Relaxed crystal structures

CoAl6 (Cmcm), relaxed in OFR2:
{"group": "Cmcm", "cell": {"a": 7.392, "b": 6.362, "c": 8.702}, "sites": [["Co", "4c", 0, 0.0366, 0.25], ["Al", "8e", 0.179, 0, 0], ["Al", "8f", 0, 0.3548, 0.1004], ["Al", "8g", 0.1814, 0.7059, 0.25]]}

Sc5Ge2 (C2/c), relaxed in r2SCAN:
{"group": "C2/c", "cell": {"a": 14.504, "b": 5.775, "c": 7.338, "beta": 97.35}, "sites": [["Sc", "4e", 0, 0.1289, 0.25], ["Sc", "8f", 0.0932, 0.3725, 0.9226], ["Sc", "8f", 0.2238, 0.0782, 0.3211], ["Ge", "8f", 0.1041, 0.1845, 0.582]]}

Hf2Ga (I4/mcm), relaxed in r2SCAN:
{"group": "I4/mcm", "cell": {"a": 6.682, "c": 5.263}, "sites": [["Hf", "8h", 0.1541, 0.6541, 0], ["Ga", "4a", 0, 0, 0.25]]}

Sc5Si6 (Cmmm), relaxed in r2SCAN:
{"group": "Cmmm", "cell": {"a": 3.702, "b": 26.775, "c": 3.942}, "sites": [["Sc", "2a", 0, 0, 0], ["Sc", "4i", 0, 0.3843, 0], ["Sc", "4j", 0, 0.1988, 0.5], ["Si", "4i", 0, 0.2795, 0], ["Si", "4j", 0, 0.0972, 0.5], ["Si", "4j", 0, 0.4576, 0.5]]}

Hf3Si2 (P4/mbm), relaxed in r2SCAN:
{"group": "P4/mbm", "cell": {"a": 7.001, "c": 3.658}, "sites": [["Hf", "2a", 0, 0, 0], ["Hf", "4h", 0.1732, 0.6732, 0.5], ["Si", "4g", 0.3764, 0.8764, 0]]}
